Relaxed structures: Fm-3m Na2S(111) on Fm-3m Li2Te(111)

1 cell of Na2S(111) on 1 of Li2Te(111), with [1-10] along [10-1]; the film is strained by +0.1% and +0.1% in the plane and +0.0% along its normal. The learned potential PET-MAD placed the film on the substrate, for up to three pairs of terminations. DFT then relaxed up to 6 Å on each side of the interface, with the rest of the substrate held and the rest of the film rigid, and the same atoms of each slab alone.

The interface (10 Li, 10 Na, 5 S and 5 Te atoms), relaxed in r2SCAN+rVV10:
30
Lattice="4.5849 0 0 -2.2925 3.9706 0 0 0 48" pbc="T T F"
Li 2.299 1.326 6.616
Te 0.005 2.649 7.283
Li 0.007 0.005 8.249
Li -0.001 2.646 10.095
Te 0 0 11.032
Li 2.292 1.323 11.968
Li 0 0 13.84
Te 2.292 1.323 14.776
Li 0 2.647 15.712
Li 2.292 1.323 17.583
Te -0.001 2.646 18.498
Li -2.287 3.965 19.445
Li -0.001 2.625 21.246
Te 2.288 3.952 22.237
Li 2.29 1.303 23.207
Na -0.001 2.613 24.654
S 2.294 1.294 25.609
Na 2.294 3.938 26.509
Na 2.28 1.284 28.394
S 2.283 3.932 29.302
Na -0.011 2.605 30.231
Na 2.282 3.928 32.101
S -0.011 2.605 33.036
Na 2.282 1.281 33.97
Na -0.011 2.605 35.84
S 2.282 1.281 36.775
Na 2.276 3.925 37.705
Na 2.293 1.287 39.557
S 2.29 3.93 40.533
Na -0.005 2.605 41.384

The strained slab of Fm-3m Na2S(111) alone (10 Na and 5 S atoms), relaxed in r2SCAN+rVV10:
15
Lattice="4.5849 0 0 -2.2925 3.9706 0 0 0 30.24" pbc="T T F"
Na -0.008 2.608 6.787
S 2.282 1.282 7.628
Na 2.284 3.927 8.596
Na 2.281 1.284 10.443
S 2.282 3.927 11.377
Na -0.011 2.605 12.3
Na 2.282 3.928 14.17
S -0.011 2.605 15.105
Na 2.282 1.281 16.039
Na -0.011 2.605 17.909
S 2.282 1.281 18.844
Na 2.276 3.925 19.774
Na 2.293 1.287 21.626
S 2.29 3.93 22.603
Na -0.005 2.605 23.453
